Relaxed structures from a DFT study of SiMe2(NMe2)2 adsorbed on fluorinated monoclinic HfO2(-111), with 18.3 F per nm²

They can include metastable forms and reference structures, such as a clean host or a free molecule. Learned potentials proposed many of the starting structures, and made any amorphous part.

A slab (C6F48H18Hf36N2O48Si), relaxed in r2SCAN+rVV10 with the first 48 atoms held:
159
Lattice="11.8704 0 0 -4.9449 11.0328 0 0 0 32" pbc="T T F"
F 9.338 1.95 5.002
F 3.736 5.632 5
F -1.868 9.308 5
F 0.893 5.012 5.549
F 6.496 1.331 5.55
F 7.156 8.689 5.55
F 2.478 2.905 5.79
F 8.741 6.584 5.793
F 3.136 10.257 5.793
F -0.059 2.375 5.91
F 6.208 6.051 5.912
F 0.603 9.726 5.913
F 7.902 3.656 6.112
F 2.297 7.333 6.113
F -3.308 11.009 6.113
F 10.588 0.273 6.436
F 4.982 3.952 6.436
F -0.624 7.63 6.437
O 4.238 0.622 6.831
Hf 9.644 2.478 6.787
O -1.368 4.301 6.831
Hf 4.039 6.155 6.787
O 4.898 7.978 6.832
Hf -1.566 9.832 6.787
Hf 6.326 0.195 7.047
Hf 0.721 3.875 7.045
Hf 6.986 7.552 7.046
Hf 3.796 2.488 7.232
Hf -1.809 6.166 7.234
Hf 4.457 9.844 7.234
F 8.348 0.873 7.5
F 2.743 4.551 7.499
F -2.862 8.229 7.502
Hf 0.484 0.349 7.714
Hf 6.749 4.027 7.713
Hf 1.143 7.705 7.713
F 1.806 2.053 7.871
O 5.873 2.157 7.941
F 8.072 5.729 7.873
O 0.267 5.835 7.941
F 2.467 9.407 7.875
O 6.533 9.512 7.942
O -0.677 2.062 8.205
O 5.588 5.74 8.205
O -0.017 9.419 8.206
O 8.494 3.226 8.455
O 2.889 6.904 8.455
O -2.716 10.583 8.455
O 3.819 2.892 9.17
O -1.796 6.576 9.169
O 4.468 10.279 9.189
O 6.612 0.197 9.53
O 1.007 3.892 9.462
O 7.244 7.57 9.471
O 0.212 0.254 9.826
O 6.472 3.918 9.821
O 0.884 7.599 9.81
Hf 5.529 1.959 10.108
Hf -0.098 5.65 10.083
Hf 6.129 9.351 10.122
O -1.388 4.104 10.244
O 4.214 0.415 10.343
Hf -0.295 2.317 10.289
Hf 5.963 5.995 10.305
O 4.859 7.777 10.293
Hf 0.365 9.652 10.295
O 9.639 1.692 10.525
Hf 8.536 3.471 10.521
Hf 2.926 7.153 10.507
O -1.639 9.044 10.475
Hf -2.682 10.844 10.523
O 4.017 5.361 10.552
Hf 2.748 3.779 10.69
Hf -2.874 7.472 10.67
Hf 8.376 0.117 10.785
O 1.751 1.886 10.981
O 7.984 5.543 10.974
O 2.512 9.184 10.991
O 7.283 1.907 11.371
O 1.604 5.568 11.371
O -4.021 9.234 11.361
O 4.433 2.85 11.619
O -1.113 6.583 11.634
O 5.129 10.249 11.725
O 0.354 9.53 12.258
O -0.296 2.563 12.362
O 6.002 6.325 12.379
O 2.281 0.001 12.609
O 9.006 3.889 12.562
O 3.174 7.276 12.66
O 2.38 3.583 12.835
O -3.221 7.297 12.807
O 2.926 10.899 12.938
F 6.431 3.721 12.981
Hf 1.419 1.753 13.109
Hf 7.711 5.429 13.091
Hf 2.003 9.062 13.067
F 5.498 1.218 13.273
F 0.062 0.018 13.544
Hf -3.53 9.329 13.507
Hf 4.416 3.088 13.581
F -0.188 5.017 13.563
Hf 2.111 5.51 13.588
Hf -1.274 6.949 13.572
F 0.813 7.24 13.568
F 6.151 8.689 13.598
O 9.501 1.517 13.848
Hf 7.394 1.815 13.828
O -1.542 8.892 13.825
Hf 4.941 10.606 13.768
O 4.128 5.039 13.916
Hf 10.387 3.305 14.035
Hf 4.863 6.959 14.127
F 3.789 9.012 14.391
F 3.061 1.879 14.479
F -2.495 5.584 14.472
F 0.303 2.271 14.731
F 6.615 5.839 14.739
F 8.22 3.412 14.825
F 0.947 9.433 14.876
F 2.891 6.834 15.032
F 5.761 2.766 15.072
F 1.622 4.665 15.235
F 8.116 8.258 15.159
F -2.767 10.497 15.195
F 7.429 0.7 15.375
F -0.805 7.37 15.624
F 5.561 10.534 15.589
Hf -0.988 9.502 15.722
F -1.309 3.791 15.876
F 5.218 7.466 15.929
F 4.427 0.234 16.271
H 1.617 7.407 16.824
H 2.379 9.621 16.9
H 8.341 7.575 17.111
H -4.121 9.826 17.192
H 1.39 10.941 17.514
N 0.491 9.012 17.62
H 1.955 0.057 17.698
H 0.181 6.891 17.703
H -1.971 6.979 17.689
C 0.994 7.612 17.693
N -2.193 9.112 17.695
C 1.677 9.909 17.68
C -2.745 7.727 17.848
C -3.32 10.071 17.888
H 4.217 0.824 18.537
H 1.601 7.481 18.593
H 2.181 9.806 18.648
Si -0.789 9.389 18.795
H -3.162 7.609 18.851
H -3.703 9.995 18.911
C 4.223 0.113 19.362
H 5.135 0.274 19.942
H 3.376 0.329 20.017
H -0.822 7.181 19.98
C -0.799 8.236 20.249
H 0.098 8.411 20.849
H -1.66 8.443 20.889

A slab (F48Hf36O48), relaxed in r2SCAN+rVV10 with the first 48 atoms held:
132
Lattice="11.8704 0 0 -4.9449 11.0328 0 0 0 28" pbc="T T F"
F 9.338 1.95 5.002
F 3.736 5.632 5
F -1.868 9.308 5
F 6.496 1.331 5.55
F 0.893 5.012 5.549
F 7.156 8.689 5.55
F 2.478 2.905 5.79
F 8.741 6.584 5.793
F 3.136 10.257 5.793
F -0.059 2.375 5.91
F 6.208 6.051 5.912
F 0.603 9.726 5.913
F 7.902 3.656 6.112
F 2.297 7.333 6.113
F -3.308 11.009 6.113
F 10.588 0.273 6.436
F 4.982 3.952 6.436
F -0.624 7.63 6.437
O 4.238 0.622 6.831
Hf 9.644 2.478 6.787
O -1.368 4.301 6.831
Hf 4.039 6.155 6.787
O 4.898 7.978 6.832
Hf -1.566 9.832 6.787
Hf 6.326 0.195 7.047
Hf 0.721 3.875 7.045
Hf 6.986 7.552 7.046
Hf 3.796 2.488 7.232
Hf -1.809 6.166 7.234
Hf 4.457 9.844 7.234
F 8.348 0.873 7.5
F 2.743 4.551 7.499
F -2.862 8.229 7.502
Hf 0.484 0.349 7.714
Hf 6.749 4.027 7.713
Hf 1.143 7.705 7.713
F 1.806 2.053 7.871
O 5.873 2.157 7.941
F 8.072 5.729 7.873
O 0.267 5.835 7.941
F 2.467 9.407 7.875
O 6.533 9.512 7.942
O -0.677 2.062 8.205
O 5.588 5.74 8.205
O -0.017 9.419 8.206
O 8.494 3.226 8.455
O 2.889 6.904 8.455
O -2.716 10.583 8.455
O 3.823 2.9 9.165
O -1.798 6.583 9.166
O 4.468 10.275 9.2
O 6.62 0.189 9.537
O 1.008 3.889 9.451
O 7.248 7.577 9.477
O 0.216 0.248 9.828
O 6.473 3.919 9.822
O 0.883 7.607 9.815
Hf 5.536 1.961 10.107
Hf -0.094 5.641 10.067
Hf 6.126 9.351 10.129
O -1.384 4.098 10.232
O 4.211 0.419 10.316
Hf -0.293 2.313 10.288
Hf 5.96 5.997 10.31
O 4.858 7.778 10.285
Hf 0.37 9.656 10.3
O 9.644 1.682 10.533
Hf 8.537 3.466 10.526
Hf 2.922 7.158 10.518
O -1.633 9.043 10.489
Hf -2.671 10.849 10.505
O 4.017 5.366 10.56
Hf 2.749 3.786 10.682
Hf -2.881 7.464 10.673
Hf 8.378 0.113 10.806
O 1.757 1.889 10.976
O 7.979 5.545 10.974
O 2.514 9.182 11.024
O 7.285 1.902 11.362
O 1.595 5.571 11.357
O -4.01 9.226 11.381
O 4.429 2.851 11.609
O -1.137 6.558 11.613
O 5.153 10.227 11.753
O 0.394 9.644 12.267
O -0.296 2.546 12.358
O 5.998 6.341 12.38
O 9.022 3.9 12.547
O 2.277 -0.001 12.592
O 3.155 7.285 12.654
O 2.385 3.601 12.822
O -3.257 7.281 12.849
F 6.421 3.719 12.968
O 2.941 10.901 12.966
Hf 1.427 1.777 13.104
Hf 7.696 5.407 13.097
Hf 1.992 9.084 13.099
F 5.492 1.231 13.264
F -0.173 5.013 13.542
Hf -1.289 6.897 13.531
Hf -3.472 9.351 13.469
F 0.104 0.031 13.593
Hf 4.42 3.117 13.569
Hf 2.105 5.531 13.596
F 0.79 7.277 13.552
O -1.511 8.854 13.644
F 6.322 8.688 13.754
Hf 4.979 10.626 13.799
O 9.489 1.522 13.883
Hf 7.374 1.789 13.884
O 4.127 5.059 13.923
Hf 10.382 3.307 14.043
Hf 4.859 6.966 14.146
F 3.85 8.999 14.346
F 3.083 1.906 14.47
F 9.379 5.547 14.465
F 0.319 2.304 14.717
F 6.635 5.872 14.743
F 8.185 3.432 14.796
F 2.865 6.869 15.014
F 0.723 9.526 14.966
F 5.746 2.759 15.072
F -2.567 10.651 15.135
F 1.63 4.659 15.218
F 7.364 0.657 15.401
F -3.161 8.394 15.407
F -0.786 7.31 15.612
F 5.556 10.552 15.611
Hf -1.185 9.289 15.682
F -1.331 3.768 15.872
F 5.208 7.455 15.934
F -0.987 9.742 17.5
